Relaxed point defects in ZnSiAsP (Cc)

Each is one defect in a periodic cell, named by the atoms that it adds and removes. Nearby atoms may have rearranged, and its site needn't be the most stable one. Unless it was free, the lattice is the bulk crystal's, which may come from another functional.

One P vacancy (As12P11Si12Zn12, charge -3), loosely relaxed in r2SCAN:
47
Lattice="3.8628 -7.7658 -5.3227 3.9078 -7.7658 5.3541 -7.7706 -7.7658 -0.0314" pbc="T T T"
As 2.733 -8.762 -4.06
As -1.039 -12.533 -3.878
Zn -1.236 -10.056 -2.954
Si -0.99 -7.297 -2.78
Zn 2.967 -14.462 -2.651
Si 2.81 -10.66 -2.687
Zn 2.955 -6.756 -2.653
Zn -0.891 -18.36 -2.62
Si -0.971 -14.602 -2.614
P 0.905 -10.707 -1.453
P 4.951 -14.623 -1.38
P 1.064 -18.523 -1.316
P -2.852 -14.647 -1.336
As -3.011 -10.594 -1.313
As 4.759 -10.621 -1.314
P -2.827 -6.863 -1.315
As 0.884 -6.707 -1.338
P 1.003 -2.993 -1.333
As 0.965 -14.611 -1.205
Si 0.946 -12.555 -0.056
Si 0.974 -20.35 0.019
Si -2.934 -16.467 0.013
Zn -2.833 -12.68 -0.022
Zn 4.892 -12.711 0.008
Zn -6.78 -8.806 -0.011
Zn 1.034 -8.78 -0.038
Si -3.013 -8.652 0.013
Zn -2.9 -4.886 -0.012
Si 0.943 -4.813 0.017
Si 4.49 -16.351 0.061
Zn 1.665 -16.801 0.344
P -0.905 -20.315 1.32
As -0.915 -16.583 1.254
As 2.842 -12.845 1.343
As -4.877 -12.635 1.329
P -0.884 -12.564 1.299
As -1.037 -8.784 1.333
P 2.977 -8.7 1.338
P -0.919 -4.747 1.327
P -4.826 -8.657 1.35
Zn -0.827 -14.542 2.646
Zn 2.965 -10.725 2.648
Si -1.021 -18.471 2.661
Si -0.982 -10.753 2.657
Si 2.902 -6.844 2.65
As -2.915 -14.523 3.971
As 0.943 -10.586 3.996

One P vacancy (As12P11Si12Zn12, charge +1), loosely relaxed in r2SCAN:
47
Lattice="3.8628 -7.7658 -5.3227 3.9078 -7.7658 5.3541 -7.7706 -7.7658 -0.0314" pbc="T T T"
As -0.992 -12.711 -4.073
As 2.825 -8.767 -3.988
Si -1.002 -14.627 -2.678
Si 2.88 -10.718 -2.68
Zn 2.993 -6.726 -2.64
Zn -0.921 -10.89 -2.51
P -2.833 -14.624 -1.351
As -2.99 -10.611 -1.368
P -2.797 -6.908 -1.412
As 0.929 -6.763 -1.353
P 1.044 -18.563 -1.336
P 4.899 -14.605 -1.27
As 0.958 -14.475 -1.344
P 1.061 -10.733 -1.321
As 4.803 -10.603 -1.317
P 1.025 -2.975 -1.32
Zn 0.703 -16.586 -0.225
Zn -2.785 -4.938 -0.086
Si 0.918 -20.358 0.017
Si -2.982 -16.434 -0.009
Zn -2.849 -12.684 -0.016
Si 0.93 -12.562 0.034
Zn 4.898 -12.634 0.029
Zn -6.726 -8.787 -0.021
Zn 1.04 -8.779 0.013
Si -2.936 -8.675 -0.021
Si 0.927 -4.816 -0.024
Si 4.743 -16.395 0.116
P -0.92 -20.316 1.335
As -4.904 -12.667 1.31
P -0.921 -12.537 1.328
As -1.01 -8.768 1.34
P -4.78 -8.677 1.307
P -0.896 -4.786 1.312
As -1.068 -16.512 1.379
As 2.845 -12.667 1.398
P 2.959 -8.649 1.361
Si -1.019 -18.49 2.65
Si 2.962 -14.725 2.557
Zn -4.785 -10.626 2.635
Zn -0.867 -14.453 2.697
Si -0.989 -10.71 2.659
Zn 2.996 -10.568 2.721
Si 2.88 -6.832 2.706
Zn -0.84 -6.71 2.654
As -2.945 -14.514 4
As 0.901 -10.588 4.059

One P vacancy (As12P11Si12Zn12, charge -1), loosely relaxed in r2SCAN:
47
Lattice="3.8628 -7.7658 -5.3227 3.9078 -7.7658 5.3541 -7.7706 -7.7658 -0.0314" pbc="T T T"
As 2.573 -8.778 -4.078
As -1.055 -12.456 -3.872
Si -1.015 -14.543 -2.651
Si 2.815 -10.671 -2.677
Zn 2.903 -6.761 -2.695
Zn -0.912 -18.346 -2.597
Zn -0.955 -9.856 -2.608
Si -1.087 -7.197 -2.517
P -2.891 -14.654 -1.387
P 4.898 -14.689 -1.388
As -2.98 -10.579 -1.367
P 1.094 -18.51 -1.31
As 0.948 -14.544 -1.307
P 1.003 -10.708 -1.329
As 4.756 -10.651 -1.302
As 0.899 -6.724 -1.278
P 1.025 -2.964 -1.327
P -2.924 -6.854 -1.224
Si 4.454 -16.56 -0.147
Zn -2.862 -12.695 -0.068
Si 0.967 -20.328 0.039
Zn 1.794 -16.594 -0.017
Si -2.859 -16.463 -0.019
Zn 4.888 -12.769 -0.002
Si 0.939 -12.597 -0.01
Zn -6.858 -8.784 -0.004
Si -3.06 -8.69 0.046
Zn -2.93 -4.868 0.03
Si 0.93 -4.78 0.022
Zn 1.101 -8.777 0.058
P -0.927 -20.318 1.307
As -0.828 -16.573 1.257
As -4.883 -12.636 1.339
P -0.929 -12.62 1.273
As -1.054 -8.811 1.323
P -0.929 -4.736 1.314
As 2.859 -12.934 1.369
P 3.077 -8.71 1.369
P -4.892 -8.636 1.366
Si -1.007 -18.469 2.636
Si -1 -10.804 2.596
Zn 3.048 -10.767 2.607
Zn -0.897 -6.698 2.605
Zn -0.87 -14.556 2.655
Si 2.914 -6.867 2.678
As 0.967 -10.707 3.865
As -2.929 -14.507 4.006

One P vacancy (As12P11Si12Zn12, charge -2, atomic moments summing to 0.5 μB), relaxed in r2SCAN:
47
Lattice="3.8628 -7.7658 -5.3227 3.9078 -7.7658 5.3541 -7.7706 -7.7658 -0.0314" pbc="T T T"
As 2.644 -8.773 -4.071
As -1.056 -12.487 -3.846
Zn -1.107 -9.852 -2.84
Si 2.803 -10.667 -2.679
Zn 2.92 -6.758 -2.679
Zn -0.894 -18.356 -2.592
Si -0.986 -14.584 -2.624
Si -1.079 -7.192 -2.576
P -2.876 -14.66 -1.367
P 4.935 -14.661 -1.396
P 0.93 -10.704 -1.41
As -2.981 -10.575 -1.36
P 1.095 -18.511 -1.296
As 4.751 -10.638 -1.306
As 0.888 -6.71 -1.291
P 1.016 -2.974 -1.328
As 0.966 -14.599 -1.238
P -2.911 -6.842 -1.24
Si 4.511 -16.503 -0.109
Zn -2.844 -12.684 -0.068
Si 0.976 -20.341 0.037
Si -2.904 -16.468 0.001
Zn 4.895 -12.75 -0.004
Si 0.936 -12.578 -0.043
Zn -6.822 -8.791 0
Zn 1.052 -8.789 0.013
Si -3.045 -8.681 0.035
Zn -2.934 -4.862 0.037
Si 0.935 -4.786 0.027
Zn 1.819 -16.72 0.222
As -0.872 -16.586 1.245
P -0.92 -20.317 1.312
As 2.853 -12.898 1.348
As -4.871 -12.627 1.326
P -0.912 -12.598 1.278
As -1.052 -8.799 1.33
P -0.929 -4.741 1.325
P -4.862 -8.657 1.366
P 3.016 -8.708 1.351
Si -1.013 -18.468 2.647
Zn -0.858 -14.556 2.639
Si -0.996 -10.786 2.618
Zn 3.028 -10.758 2.608
Zn -0.898 -6.7 2.641
Si 2.918 -6.851 2.653
As 0.971 -10.681 3.894
As -2.919 -14.517 3.99

One P vacancy (As12P11Si12Zn12, charge -4, atomic moments summing to 0.5 μB), loosely relaxed in r2SCAN:
47
Lattice="3.8628 -7.7658 -5.3227 3.9078 -7.7658 5.3541 -7.7706 -7.7658 -0.0314" pbc="T T T"
As 2.85 -8.735 -3.991
As -1.063 -12.545 -3.943
Si -1.043 -14.532 -2.657
Si -4.914 -10.695 -2.66
Si 2.845 -10.682 -2.661
Zn -0.926 -10.343 -2.67
Zn -0.925 -18.344 -2.573
Zn 2.965 -14.464 -2.648
Zn 2.883 -6.703 -2.531
As 0.719 -6.677 -1.463
P 1.048 -18.474 -1.294
P -2.862 -14.598 -1.311
P 4.948 -14.598 -1.329
As 0.884 -14.445 -1.319
P 1.019 -10.686 -1.325
As -2.993 -10.573 -1.286
As 4.767 -10.6 -1.263
P -2.783 -6.913 -1.331
P 1.018 -2.993 -1.314
Zn 1.043 -8.633 -0.065
Si 0.924 -20.295 0.039
Si -2.965 -16.423 0.032
Si 4.743 -16.402 0.046
Zn -2.821 -12.641 0.037
Si 1.051 -12.499 0.037
Zn -6.734 -8.798 -0.006
Si -3.056 -8.58 0.018
Zn -2.867 -4.996 -0.02
Si 0.986 -4.892 -0.035
Zn 1.148 -16.503 0.081
Zn 4.814 -12.67 0.103
P -0.854 -12.512 1.34
As -1.053 -8.765 1.329
P -0.878 -4.747 1.324
P -0.925 -20.292 1.352
As -1.013 -16.506 1.36
As -4.878 -12.594 1.371
P -4.847 -8.655 1.412
P 2.965 -8.661 1.374
Si 2.976 -16.06 1.482
As 2.83 -12.967 1.455
Zn 2.998 -10.764 2.582
Si -0.968 -10.691 2.692
Si 2.895 -6.802 2.68
Zn -0.799 -14.451 2.767
As -2.946 -14.476 4.014
As 0.976 -10.63 4.024

One As vacancy (As11P12Si12Zn12, charge -3), loosely relaxed in r2SCAN:
47
Lattice="3.8628 -7.7658 -5.3227 3.9078 -7.7658 5.3541 -7.7706 -7.7658 -0.0314" pbc="T T T"
As -1.042 -12.645 -3.995
Zn 3.046 -7.231 -3.264
Si 2.913 -10.528 -2.968
Si -1.04 -14.6 -2.661
Si -1.043 -6.867 -2.668
Zn -0.946 -18.367 -2.643
Si -4.977 -10.694 -2.644
Zn -0.901 -10.566 -2.649
As 1.015 -6.806 -1.512
P 1.044 -18.519 -1.352
P -2.942 -14.681 -1.426
P 1.112 -10.767 -1.421
P 4.905 -14.666 -1.289
As 0.914 -14.503 -1.339
As 4.743 -10.656 -1.327
As -3.004 -10.626 -1.337
P -2.877 -6.867 -1.325
P 0.967 -2.899 -1.195
Zn 1.06 -8.817 -0.071
Si 0.943 -4.868 -0.075
Si 0.896 -20.31 0.023
Zn 1.071 -16.565 0.017
Si -2.964 -16.47 -0.046
Zn -2.862 -12.752 -0.049
Zn 4.943 -12.686 0.012
Si 0.941 -12.548 -0.016
Si -2.979 -8.692 0.013
Zn -2.815 -4.876 -0.024
Si 5.149 -16.349 0.36
Zn -7.12 -8.613 0.478
As -1.024 -16.534 1.336
P 3.001 -16.41 1.336
As -4.904 -12.663 1.3
P -0.922 -12.564 1.311
As -0.995 -8.805 1.312
P -4.827 -8.651 1.319
P 2.975 -8.659 1.348
P -0.853 -4.855 1.289
P -0.921 -20.33 1.387
As 2.863 -12.657 1.376
Zn -0.926 -14.49 2.687
Si -0.933 -10.733 2.678
Zn 2.953 -10.6 2.743
Zn -0.846 -6.75 2.658
Si 2.846 -6.824 2.702
As -2.994 -14.537 4.052
As 0.939 -10.51 4.125

One As vacancy (As11P12Si12Zn12, charge +1), relaxed in r2SCAN:
47
Lattice="3.8628 -7.7658 -5.3227 3.9078 -7.7658 5.3541 -7.7706 -7.7658 -0.0314" pbc="T T T"
As -1.031 -12.658 -4.005
Si 2.756 -10.636 -2.833
Si -1.009 -14.595 -2.681
Zn -0.963 -10.609 -2.659
Zn -0.937 -18.395 -2.646
Zn 3.004 -14.534 -2.586
Zn 2.983 -6.405 -2.511
P -2.853 -14.648 -1.372
P 1.001 -10.745 -1.388
As 4.693 -10.591 -1.421
P -2.86 -6.913 -1.366
P 1.017 -18.519 -1.329
As 0.913 -14.517 -1.324
As -3.01 -10.653 -1.346
As 0.91 -6.786 -1.349
P 0.973 -3.001 -1.312
P 4.967 -14.719 -1.227
Zn -6.475 -8.782 -0.17
Zn 4.855 -12.69 -0.056
Si 0.938 -20.314 0.022
Zn 1.052 -16.58 0.012
Si -2.989 -16.471 -0.039
Zn -2.858 -12.696 0.001
Si 0.931 -12.57 -0.019
Zn 1.046 -8.851 -0.006
Si -2.919 -8.717 -0.015
Zn -2.832 -4.979 -0.028
Si 0.941 -4.839 0.018
Si 4.931 -16.586 0.171
P -0.968 -20.225 1.26
As -1.042 -16.508 1.315
As -4.9 -12.685 1.349
As 2.859 -12.65 1.339
P -0.913 -12.538 1.325
As -0.99 -8.787 1.341
P -4.743 -8.679 1.346
P 2.97 -8.675 1.34
P -0.901 -4.806 1.336
P 2.996 -16.447 1.355
Si -1.043 -18.431 2.662
Si 2.878 -14.614 2.651
Zn -0.905 -14.479 2.673
Si -1.002 -10.721 2.681
Zn 2.955 -10.611 2.677
Si 2.87 -6.873 2.697
As -2.977 -14.5 4.029
As 0.943 -10.677 4.034

One As vacancy (As11P12Si12Zn12, charge -1), loosely relaxed in r2SCAN:
47
Lattice="3.8628 -7.7658 -5.3227 3.9078 -7.7658 5.3541 -7.7706 -7.7658 -0.0314" pbc="T T T"
As -1.034 -12.665 -3.99
Si 3.028 -10.429 -2.827
Si -1.023 -14.616 -2.683
Zn -0.867 -10.565 -2.68
Zn -0.936 -18.407 -2.614
Zn 2.97 -6.637 -2.564
P -2.851 -14.701 -1.355
P 4.832 -14.641 -1.396
P 1.124 -10.74 -1.426
As -2.975 -10.647 -1.375
As 0.88 -6.811 -1.358
P 1.028 -18.55 -1.325
As 0.907 -14.521 -1.345
As 4.808 -10.702 -1.251
P -2.882 -6.881 -1.326
P 0.966 -2.998 -1.314
Si 0.93 -20.352 0.03
Zn 1.072 -16.58 0.009
Si -2.946 -16.52 -0.001
Zn 4.903 -12.765 0.007
Zn -2.846 -12.71 -0.032
Si 0.946 -12.551 -0.044
Zn 1.029 -8.876 -0.009
Zn -6.765 -8.843 0.043
Si -2.977 -8.725 -0.018
Zn -2.821 -4.889 -0.033
Si 0.92 -4.842 -0.009
Si 5.049 -16.359 0.125
P -0.933 -20.322 1.328
As -1.004 -16.537 1.346
P 3.013 -16.428 1.298
As -4.89 -12.663 1.299
P -0.907 -12.552 1.313
As -1.039 -8.789 1.324
P -4.812 -8.702 1.342
P 2.971 -8.668 1.342
P -0.883 -4.69 1.302
As 2.855 -12.677 1.356
Si 2.835 -14.65 2.647
Zn -0.932 -6.66 2.59
Si -1.033 -18.471 2.681
Zn -0.932 -14.502 2.703
Si -0.988 -10.725 2.677
Zn 2.913 -10.619 2.688
Si 2.819 -6.833 2.673
As -3.032 -14.562 4.06
As 0.909 -10.569 4.062

One As vacancy (As11P12Si12Zn12, charge -2, atomic moments summing to 0.5 μB), relaxed in r2SCAN:
47
Lattice="3.8628 -7.7658 -5.3227 3.9078 -7.7658 5.3541 -7.7706 -7.7658 -0.0314" pbc="T T T"
As -1.038 -12.651 -3.995
Zn 2.93 -7.244 -3.212
Si 3.058 -10.536 -2.873
Si -1.054 -14.605 -2.665
Zn -0.866 -10.564 -2.675
Si -1.06 -6.862 -2.668
Zn -0.917 -18.374 -2.64
Si -4.956 -10.708 -2.647
As 0.985 -6.815 -1.49
P -2.962 -14.702 -1.447
P 4.863 -14.603 -1.353
P 1.148 -10.731 -1.438
As -2.977 -10.625 -1.357
P 1.047 -18.531 -1.337
As 0.897 -14.504 -1.341
As 4.818 -10.676 -1.263
P -2.883 -6.856 -1.313
P 0.98 -2.925 -1.216
Zn -2.852 -12.748 -0.07
Si 0.963 -4.87 -0.068
Si 0.904 -20.331 0.031
Zn 1.059 -16.566 0.011
Si -2.954 -16.463 -0.03
Zn 4.943 -12.708 0.047
Si 0.957 -12.54 -0.032
Zn 1.054 -8.818 -0.048
Si -2.998 -8.701 0.001
Zn -2.817 -4.86 -0.016
Si 5.061 -16.254 0.24
Zn -7.13 -8.76 0.445
As -1.017 -16.533 1.347
P 2.996 -16.4 1.322
As -4.879 -12.658 1.297
P -0.908 -12.542 1.312
As -1.02 -8.789 1.31
P -4.846 -8.664 1.328
P -0.844 -4.794 1.283
P -0.911 -20.357 1.388
As 2.862 -12.656 1.378
P 2.977 -8.661 1.353
Zn -0.906 -6.714 2.623
Zn -0.934 -14.494 2.707
Si -0.943 -10.71 2.689
Zn 2.966 -10.6 2.733
Si 2.852 -6.82 2.693
As -3.019 -14.583 4.1
As 0.957 -10.5 4.118

One As vacancy (As11P12Si12Zn12, charge -4, atomic moments summing to 0.5 μB), loosely relaxed in r2SCAN:
47
Lattice="3.8628 -7.7658 -5.3227 3.9078 -7.7658 5.3541 -7.7706 -7.7658 -0.0314" pbc="T T T"
As -1.031 -12.645 -3.997
Si 2.95 -10.295 -3.209
Zn 2.931 -7.171 -3.175
Si -1.033 -14.609 -2.676
Si -1.04 -6.86 -2.668
Zn -0.943 -18.36 -2.633
Zn -0.879 -10.562 -2.628
P -2.951 -14.684 -1.456
P 1.12 -10.759 -1.415
As 4.7 -10.618 -1.395
As 0.977 -6.782 -1.443
P 1.049 -18.54 -1.349
P 4.939 -14.714 -1.251
As 0.914 -14.503 -1.331
As -2.995 -10.627 -1.347
P -2.881 -6.863 -1.33
P 1.005 -2.928 -1.252
Si -2.962 -16.483 -0.068
Zn -2.88 -12.755 -0.068
Zn -2.802 -4.858 -0.053
Si 0.923 -4.848 -0.057
Si 0.909 -20.344 0.013
Zn 1.124 -16.574 0.022
Zn 4.914 -12.67 -0.05
Si 0.903 -12.526 -0.024
Zn 1.036 -8.84 -0.048
Si -2.981 -8.689 0.009
Si 5.337 -16.391 0.55
Zn -7.198 -8.819 0.506
P -0.929 -20.332 1.337
As -1.004 -16.552 1.316
As -4.906 -12.662 1.304
P -0.958 -12.595 1.319
As -1.015 -8.789 1.344
P -4.835 -8.655 1.304
P 2.981 -8.658 1.346
P -0.865 -4.756 1.304
P 3.071 -16.408 1.351
As 2.845 -12.655 1.36
Si -1.049 -18.494 2.676
Zn -0.956 -14.526 2.709
Si -0.927 -10.762 2.686
Zn 2.942 -10.607 2.747
Si 2.845 -6.83 2.717
Zn -0.822 -6.691 2.681
As -3.013 -14.604 4.106
As 0.932 -10.483 4.134

One Zn vacancy (As12P12Si12Zn11, charge -2), loosely relaxed in r2SCAN:
47
Lattice="3.8628 -7.7658 -5.3227 3.9078 -7.7658 5.3541 -7.7706 -7.7658 -0.0314" pbc="T T T"
As -1.043 -12.655 -4.002
As 2.84 -8.781 -3.996
Si 2.855 -10.716 -2.661
Zn -0.933 -10.528 -2.745
Zn 2.98 -6.726 -2.655
Zn -0.837 -18.351 -2.607
Si -0.977 -14.578 -2.636
Zn 2.888 -14.511 -2.587
P 1.009 -10.74 -1.356
As -2.985 -10.629 -1.362
P -2.852 -6.877 -1.367
P -2.855 -14.643 -1.346
P 4.906 -14.645 -1.314
As 4.796 -10.612 -1.321
As 0.908 -6.733 -1.333
P 1.031 -2.988 -1.318
P 1.077 -18.44 -1.235
As 0.876 -14.627 -1.181
Si 0.943 -20.321 -0.04
Si -2.925 -16.454 0.023
Si 4.769 -16.456 0.047
Zn -2.85 -12.685 -0.013
Zn 4.922 -12.678 0.016
Si 0.921 -12.589 -0.044
Zn -6.722 -8.793 -0.017
Zn 1.027 -8.8 0.001
Si -2.956 -8.692 -0.019
Zn -2.858 -4.925 -0.021
Si 0.925 -4.808 0.024
As -0.887 -16.608 1.18
P 2.869 -16.388 1.232
P -0.899 -20.327 1.317
As -4.901 -12.647 1.35
P -0.9 -12.553 1.316
As 2.86 -12.645 1.348
As -1.021 -8.791 1.345
P -4.783 -8.65 1.329
P 2.973 -8.66 1.341
P -0.922 -4.8 1.348
Si -1.019 -18.458 2.621
Zn -0.874 -14.583 2.569
Si 2.891 -14.638 2.632
Si -1.041 -10.752 2.687
Zn 2.993 -10.602 2.692
Si 2.881 -6.846 2.689
As -2.928 -14.524 3.964
As 0.931 -10.622 4.005

One Zn vacancy (As12P12Si12Zn11, charge -1, atomic moments summing to 0.5 μB), loosely relaxed in r2SCAN:
47
Lattice="3.8628 -7.7658 -5.3227 3.9078 -7.7658 5.3541 -7.7706 -7.7658 -0.0314" pbc="T T T"
As -1.031 -12.659 -3.996
As 2.842 -8.785 -3.992
Zn -0.931 -10.529 -2.75
Si 2.854 -10.719 -2.658
Zn 2.961 -6.726 -2.666
Zn -0.836 -18.362 -2.615
Si -1.009 -14.598 -2.641
Zn 2.93 -14.523 -2.596
P -2.882 -14.627 -1.355
P 1.003 -10.748 -1.362
As -2.963 -10.628 -1.358
P -2.845 -6.87 -1.356
P 1.053 -2.983 -1.356
P 4.909 -14.647 -1.301
As 4.798 -10.625 -1.333
As 0.909 -6.749 -1.335
P 1.053 -18.446 -1.214
As 0.861 -14.621 -1.182
Si 0.958 -20.347 -0.046
Si -2.953 -16.453 -0.025
Zn -2.853 -12.687 -0.007
Zn 4.92 -12.678 0.013
Si 0.916 -12.574 -0.013
Zn -6.723 -8.823 -0.016
Zn 1.034 -8.809 0.001
Si -2.958 -8.688 -0.017
Zn -2.853 -4.922 -0.018
Si 0.938 -4.815 0.007
Si 4.774 -16.466 0.054
As -0.94 -16.525 1.204
P 2.86 -16.382 1.227
P -0.89 -20.338 1.295
As -4.903 -12.651 1.345
P -0.918 -12.528 1.334
P -4.787 -8.662 1.326
P 2.976 -8.667 1.346
P -0.921 -4.795 1.343
As 2.864 -12.644 1.35
As -1.023 -8.786 1.352
Si -0.96 -18.48 2.596
Si 2.891 -14.635 2.634
Zn -0.866 -14.519 2.616
Si -1.038 -10.726 2.714
Zn 3 -10.608 2.69
Si 2.881 -6.848 2.682
As -2.937 -14.555 3.966
As 0.939 -10.622 4.008

One Si vacancy (As12P12Si11Zn12, charge -4), loosely relaxed in r2SCAN:
47
Lattice="3.8628 -7.7658 -5.3227 3.9078 -7.7658 5.3541 -7.7706 -7.7658 -0.0314" pbc="T T T"
As 2.617 -8.879 -4.157
As -1.045 -12.625 -3.974
Zn 2.963 -6.91 -2.77
Si -1.012 -14.589 -2.669
Si 2.917 -10.65 -2.705
Zn -0.91 -10.468 -2.704
Zn -0.909 -18.372 -2.642
P -2.873 -14.662 -1.365
As -2.987 -10.605 -1.358
As 0.879 -6.743 -1.372
P 0.994 -2.973 -1.352
P 1.059 -18.528 -1.332
P 4.989 -14.795 -1.269
As 0.944 -14.527 -1.345
P 1.059 -10.767 -1.347
As 4.808 -10.664 -1.261
P -2.894 -6.83 -1.275
Zn -2.847 -12.686 -0.063
Zn -2.848 -4.788 -0.079
Si 0.929 -20.344 0.005
Si -2.973 -16.469 -0.002
Zn 4.917 -12.822 -0.043
Si 0.947 -12.584 -0.005
Zn 1.027 -8.798 -0.003
Si -2.966 -8.679 0.013
Si 0.915 -4.803 -0.026
Zn 1.139 -16.576 0.09
Zn -6.844 -8.803 0.073
P -0.914 -20.357 1.331
As -1.016 -16.564 1.331
P 3.096 -16.359 1.304
As -4.887 -12.62 1.266
P -0.919 -12.579 1.287
P -4.813 -8.656 1.324
P -0.898 -4.78 1.332
As 2.867 -12.672 1.373
As -1.022 -8.815 1.364
P 2.972 -8.63 1.359
Si -1.029 -18.518 2.659
Si 2.792 -14.683 2.658
Zn -0.897 -14.499 2.681
Si -0.884 -10.788 2.719
Zn 2.837 -10.61 2.742
Si 2.798 -6.764 2.694
Zn -0.738 -6.716 2.699
As -2.973 -14.51 3.981
As 0.877 -10.404 4.169

One Si vacancy (As12P12Si11Zn12, charge -3, atomic moments summing to 0.6 μB), loosely relaxed in r2SCAN:
47
Lattice="3.8628 -7.7658 -5.3227 3.9078 -7.7658 5.3541 -7.7706 -7.7658 -0.0314" pbc="T T T"
As 2.632 -8.865 -4.151
As -1.043 -12.61 -3.989
Zn 2.976 -6.904 -2.761
Si -1.013 -14.584 -2.678
Si 2.921 -10.645 -2.706
Zn -0.905 -10.486 -2.697
Zn -0.904 -18.379 -2.642
P -2.868 -14.659 -1.363
P 1.059 -10.764 -1.355
As 0.889 -6.746 -1.371
P 1.058 -18.522 -1.337
P 4.925 -14.762 -1.332
As 0.926 -14.53 -1.338
As 4.814 -10.692 -1.269
As -2.992 -10.615 -1.347
P -2.903 -6.797 -1.264
P 1.009 -2.98 -1.334
Zn -2.832 -4.741 -0.073
Si 0.928 -20.335 0
Si -2.955 -16.487 -0.01
Zn 4.915 -12.829 0.012
Zn -2.841 -12.705 -0.033
Si 0.946 -12.58 -0.012
Zn 1.024 -8.801 -0.016
Si -2.981 -8.67 0.001
Si 0.922 -4.818 -0.021
Zn 1.122 -16.576 0.074
Zn -6.83 -8.813 0.082
P -0.904 -20.358 1.338
As -1.01 -16.557 1.333
P 3.056 -16.352 1.321
As -4.897 -12.652 1.303
P -0.906 -12.565 1.3
As -1.033 -8.814 1.331
P -4.812 -8.66 1.33
P 2.976 -8.676 1.337
P -0.898 -4.769 1.332
As 2.858 -12.686 1.381
Si -1.025 -18.513 2.656
Si 2.792 -14.673 2.684
Zn -0.893 -14.495 2.678
Si -0.892 -10.757 2.708
Zn 2.868 -10.634 2.748
Si 2.845 -6.845 2.69
Zn -0.826 -6.734 2.652
As -2.959 -14.521 4
As 0.902 -10.307 4.145

One interstitial P atom (As12P13Si12Zn12, charge +1), loosely relaxed in r2SCAN:
49
Lattice="3.8628 -7.7658 -5.3227 3.9078 -7.7658 5.3541 -7.7706 -7.7658 -0.0314" pbc="T T T"
P 1.299 -11.452 -4.799
As 2.903 -8.624 -3.981
As -1.367 -12.782 -3.867
Zn -0.75 -10.622 -2.788
Si -4.84 -10.687 -2.695
Si -0.977 -6.835 -2.66
Zn -0.872 -18.372 -2.625
Si -1.082 -14.708 -2.614
Si 2.935 -10.557 -2.617
Zn 2.996 -6.64 -2.599
P -2.856 -7.175 -1.455
As 0.905 -14.467 -1.364
P 4.875 -14.437 -1.381
As -2.865 -10.723 -1.402
P 1.056 -18.517 -1.258
P -2.863 -14.651 -1.277
P 1.079 -10.728 -1.316
As 4.837 -10.546 -1.274
As 0.932 -6.736 -1.286
P 1.117 -2.932 -1.343
Zn -3.523 -5.586 -0.091
Si 1.076 -4.752 -0.056
Si 0.764 -20.365 0.018
Zn 1.075 -16.507 -0.002
Si -2.946 -16.431 0.048
Si 4.864 -16.191 0.008
Zn -2.783 -12.696 0
Zn 4.85 -12.577 0.03
Si 0.94 -12.548 0.012
Si -2.929 -8.862 0.005
Zn -6.704 -8.775 -0.016
Zn 1.051 -8.809 0.039
P -1.032 -20.279 1.349
As -0.981 -16.516 1.329
P 3.031 -16.378 1.315
As -4.82 -12.628 1.326
P -4.775 -8.72 1.32
P -0.723 -4.579 1.306
As 2.842 -12.652 1.39
P -0.868 -12.532 1.375
As -0.994 -8.785 1.374
P 2.985 -8.643 1.364
Zn -0.935 -14.498 2.65
Zn 3.172 -10.599 2.613
Zn -0.959 -6.631 2.568
Si -0.981 -10.733 2.731
Si 2.874 -6.799 2.667
As 1.13 -10.301 3.916
As -2.982 -14.504 3.987

One interstitial P atom (As12P13Si12Zn12, charge +3), loosely relaxed in r2SCAN:
49
Lattice="3.8628 -7.7658 -5.3227 3.9078 -7.7658 5.3541 -7.7706 -7.7658 -0.0314" pbc="T T T"
As -1.009 -12.724 -3.992
As 2.757 -8.778 -3.937
Si 2.699 -10.776 -2.653
Zn -0.945 -10.646 -2.693
Si -1.022 -6.86 -2.679
Si -1.058 -14.58 -2.573
Zn 2.936 -6.698 -2.635
As -3.005 -10.696 -1.38
P 0.988 -2.989 -1.37
P 4.876 -14.695 -1.35
P -2.91 -14.635 -1.332
As 0.911 -14.534 -1.306
P 0.937 -10.772 -1.297
As 4.713 -10.627 -1.32
P -2.867 -6.929 -1.349
As 0.888 -6.755 -1.322
P 1.202 -18.508 -1.18
Zn -6.933 -8.68 -0.24
Si -2.92 -8.787 -0.063
Si 4.774 -16.504 -0.024
Si -2.945 -16.421 0.011
Zn 4.941 -12.809 0.023
Zn -2.777 -12.689 -0.017
Si 0.91 -12.598 0.013
Zn 1.001 -8.804 0.001
Zn -2.849 -4.987 -0.034
Si 0.873 -4.806 -0.018
Si 0.945 -20.363 0.08
Zn 1.049 -16.521 0.066
P -0.931 -20.324 1.324
As -1.017 -16.552 1.344
As -4.9 -12.788 1.251
As 2.869 -12.683 1.32
P 2.96 -8.707 1.308
P -4.821 -8.625 1.322
P -0.942 -4.818 1.335
P 3.003 -16.462 1.367
P -0.902 -12.581 1.356
As -1.043 -8.809 1.357
P -6.324 -10.25 1.576
Si -1.033 -18.496 2.646
Zn 2.957 -10.645 2.634
Zn -0.863 -14.516 2.66
Si -0.941 -10.753 2.669
Si 2.849 -6.916 2.681
Zn -0.935 -6.754 2.655
Zn -4.433 -10.925 2.816
As -2.958 -14.419 3.933
As 0.968 -10.689 4.012
